Relaxed surfaces of Ti9C12Hf6O6KRb (P312)

Miller indices refer to the conventional cell with roughly a = 5.5 Å, c = 16.6 Å. A slab's termination, or an adsorbate's site, needn't be the most stable one. Unless it was free, the lattice is the bulk crystal's, which may come from another functional.

A (2-1-14) slab (60 C, 30 Hf, 5 K, 30 O, 5 Rb and 45 Ti atoms), relaxed in r2SCAN:
175
Lattice="9.4572 0 0 0 19.8963 0 0 0 25.8841" pbc="T T F"
Rb 1.885 5.514 7.575
O 0.006 2.903 7.724
K 7.554 5.582 7.801
O 6.328 2.939 7.873
O 3.139 2.955 7.93
Hf 1.568 1.634 8.203
Hf 4.731 1.64 8.183
Hf 7.897 1.636 8.2
C 0.002 0.01 8.315
C 3.154 0.02 8.287
C 6.31 0.02 8.294
O 3.137 7.949 8.536
O 6.325 7.936 8.539
O 9.452 7.907 8.511
C 0 10.983 8.507
C 3.153 10.979 8.508
C 6.305 10.979 8.507
C 0.002 16.917 8.545
C 3.155 16.917 8.545
C 6.305 16.918 8.543
Ti 1.58 18.375 8.533
Ti 4.731 18.377 8.525
Ti 7.88 18.376 8.534
Hf 4.729 9.44 8.555
Hf 1.575 9.454 8.562
Hf 7.882 9.454 8.562
C 0.001 13.952 8.607
C 3.153 13.953 8.607
C 6.305 13.953 8.607
Ti 1.577 12.481 8.719
Ti 4.729 12.477 8.717
Ti 7.881 12.481 8.719
Ti 1.577 15.419 8.71
Ti 4.729 15.419 8.71
Ti 7.882 15.419 8.709
O 1.59 1.687 10.245
O 4.721 1.699 10.219
O 7.88 1.682 10.254
K 3.045 4.035 10.432
Hf 0.001 0.179 10.529
Hf 3.163 0.182 10.537
Hf 6.3 0.183 10.537
Rb 6.348 4.013 10.459
C 1.581 18.534 10.633
C 4.73 18.537 10.627
C 7.879 18.532 10.632
Hf 0.001 7.721 10.668
Hf 3.155 7.754 10.682
Hf 6.301 7.763 10.69
C 1.572 9.337 10.703
C 4.727 9.344 10.701
C 7.886 9.338 10.705
Ti 0.001 16.933 10.741
Ti 3.151 16.934 10.74
Ti 6.308 16.934 10.74
O 1.598 6.27 10.815
O 4.718 6.26 10.845
O 7.865 6.286 10.809
Ti 0 10.918 10.808
Ti 3.152 10.924 10.807
Ti 6.305 10.925 10.808
C 1.577 12.414 10.777
C 4.729 12.413 10.777
C 7.881 12.414 10.777
Ti 0.001 13.934 10.827
Ti 3.152 13.934 10.827
Ti 6.305 13.934 10.827
C 1.576 15.466 10.783
C 4.729 15.465 10.782
C 7.882 15.466 10.783
O 3.148 0.184 12.709
O 6.325 0.201 12.691
O 9.445 0.21 12.685
Rb 1.631 2.456 12.942
K 7.831 2.456 12.942
C 0.001 7.766 12.94
Ti 1.577 9.358 12.937
Ti 4.728 9.36 12.943
Ti 7.882 9.36 12.938
C 0 10.858 12.923
C 3.152 10.86 12.923
C 6.305 10.86 12.924
Ti 1.576 12.404 12.942
Ti 4.729 12.404 12.942
Ti 7.881 12.404 12.942
Ti 4.728 15.449 12.941
Ti 7.882 15.449 12.946
Ti 1.577 15.451 12.947
C 0.001 17.043 12.944
C 3.152 17.039 12.932
C 6.306 17.039 12.931
Hf 1.571 18.598 12.894
Hf 4.727 18.601 12.883
Hf 7.888 18.599 12.891
Hf 1.571 6.211 12.99
Hf 4.727 6.208 13.001
Hf 7.888 6.21 12.993
C 3.152 7.769 12.952
C 6.306 7.769 12.953
C 3.152 13.949 12.961
C 6.305 13.949 12.96
C 0 13.95 12.961
O 3.148 4.729 13.175
O 6.325 4.711 13.193
O 9.445 4.702 13.2
O 4.718 18.549 15.039
Ti 0.001 7.876 15.143
Ti 3.151 7.875 15.145
Ti 6.308 7.875 15.144
C 1.576 9.343 15.101
C 4.729 9.343 15.102
C 7.882 9.343 15.102
Ti 0.001 10.875 15.057
Ti 3.152 10.875 15.057
Ti 6.305 10.875 15.057
C 1.577 12.395 15.107
C 4.729 12.396 15.107
C 7.881 12.395 15.107
Ti 0 13.891 15.076
Ti 3.152 13.885 15.077
Ti 6.305 13.884 15.076
O 1.598 18.539 15.069
O 7.865 18.523 15.075
C 1.572 15.472 15.181
C 4.727 15.465 15.183
C 7.886 15.471 15.179
Hf 6.301 17.045 15.194
Hf 0.001 17.087 15.217
Hf 3.155 17.055 15.203
Hf 3.163 4.731 15.347
Hf 6.3 4.73 15.347
C 1.581 6.274 15.251
C 4.73 6.271 15.257
C 7.879 6.276 15.253
Rb 6.348 0.899 15.425
Hf 0.001 4.733 15.355
K 3.045 0.878 15.452
O 1.59 3.225 15.64
O 7.88 3.23 15.63
O 4.721 3.213 15.665
Ti 1.577 9.39 17.174
Ti 4.729 9.39 17.174
Ti 7.882 9.39 17.175
Ti 1.577 12.328 17.165
Ti 4.729 12.332 17.167
Ti 7.881 12.328 17.165
C 0.002 7.891 17.339
C 3.155 7.891 17.339
C 6.305 7.891 17.341
C 0.001 10.856 17.277
C 3.153 10.856 17.277
C 6.305 10.856 17.277
Hf 1.575 15.355 17.322
Hf 4.729 15.368 17.329
Hf 7.882 15.355 17.322
O 3.137 16.86 17.348
O 6.325 16.872 17.346
Ti 1.58 6.434 17.351
Ti 4.731 6.432 17.359
Ti 7.88 6.433 17.351
C 0 13.826 17.377
C 3.153 13.829 17.376
C 6.305 13.83 17.377
O 9.452 16.901 17.373
C 0.002 4.902 17.569
C 3.154 4.892 17.597
C 6.31 4.893 17.59
Hf 1.568 3.278 17.681
Hf 4.731 3.273 17.701
Hf 7.897 3.276 17.684
O 3.139 1.957 17.954
O 6.328 1.973 18.011
K 7.554 19.226 18.083
O 0.006 2.01 18.16
Rb 1.885 19.295 18.309

A (0001) slab (24 C, 12 Hf, 2 K, 12 O, 2 Rb and 18 Ti atoms), relaxed in r2SCAN:
70
Lattice="5.4601 0 0 0 9.4572 0 0 0 32.5317" pbc="T T F"
Rb 0.99 7.836 7.974
K 5.445 3.107 8.19
O 4.566 1.551 10.097
O 1.794 3.107 10.108
O 4.566 4.663 10.097
O 1.806 6.28 10.119
O 4.58 7.836 10.104
O 1.806 9.391 10.119
Hf 0.913 1.523 11.248
Hf 3.626 3.107 11.24
Hf 0.912 4.691 11.248
Hf 3.641 6.26 11.193
Hf 3.641 9.411 11.193
Hf 0.91 7.836 11.313
C 2.735 1.526 12.534
C 5.456 3.107 12.545
C 2.735 4.688 12.534
C 5.45 6.253 12.549
C 2.748 7.836 12.54
C 5.45 9.418 12.549
Ti 4.547 1.531 13.826
Ti 1.817 3.107 13.832
Ti 4.547 4.683 13.826
Ti 1.826 6.256 13.838
Ti 4.541 7.836 13.83
Ti 1.826 9.415 13.838
C 0.911 1.531 15.026
C 3.639 3.107 15.029
C 0.911 4.683 15.026
C 3.639 6.259 15.027
C 0.912 7.836 15.031
C 3.639 9.413 15.027
Ti 2.73 1.533 16.267
Ti 0 3.107 16.263
Ti 2.73 4.681 16.267
Ti 0 6.262 16.265
Ti 2.73 7.836 16.269
Ti 0 9.41 16.265
C 4.551 1.53 17.504
C 1.818 3.107 17.501
C 4.551 4.684 17.504
C 1.819 6.26 17.505
C 4.552 7.836 17.503
C 1.819 9.411 17.505
Ti 0.904 1.528 18.693
Ti 3.649 3.107 18.701
Ti 0.904 4.686 18.693
Ti 3.643 6.26 18.706
Ti 0.913 7.836 18.699
Ti 3.643 9.411 18.706
C 2.74 1.525 19.982
C 5.442 3.107 19.992
C 2.74 4.689 19.982
C 5.455 6.255 19.998
C 2.734 7.836 19.987
C 5.455 9.416 19.998
Hf 1.82 3.107 21.219
Hf 4.549 1.531 21.338
Hf 4.55 4.683 21.338
Hf 1.818 6.251 21.284
Hf 4.564 7.836 21.292
Hf 1.818 9.42 21.284
O 0.924 1.552 22.413
O 3.61 3.107 22.428
O 0.924 4.662 22.413
O 3.624 6.279 22.434
O 0.936 7.836 22.424
O 3.624 9.392 22.435
K 2.745 7.836 24.342
Rb 1.74 3.107 24.557
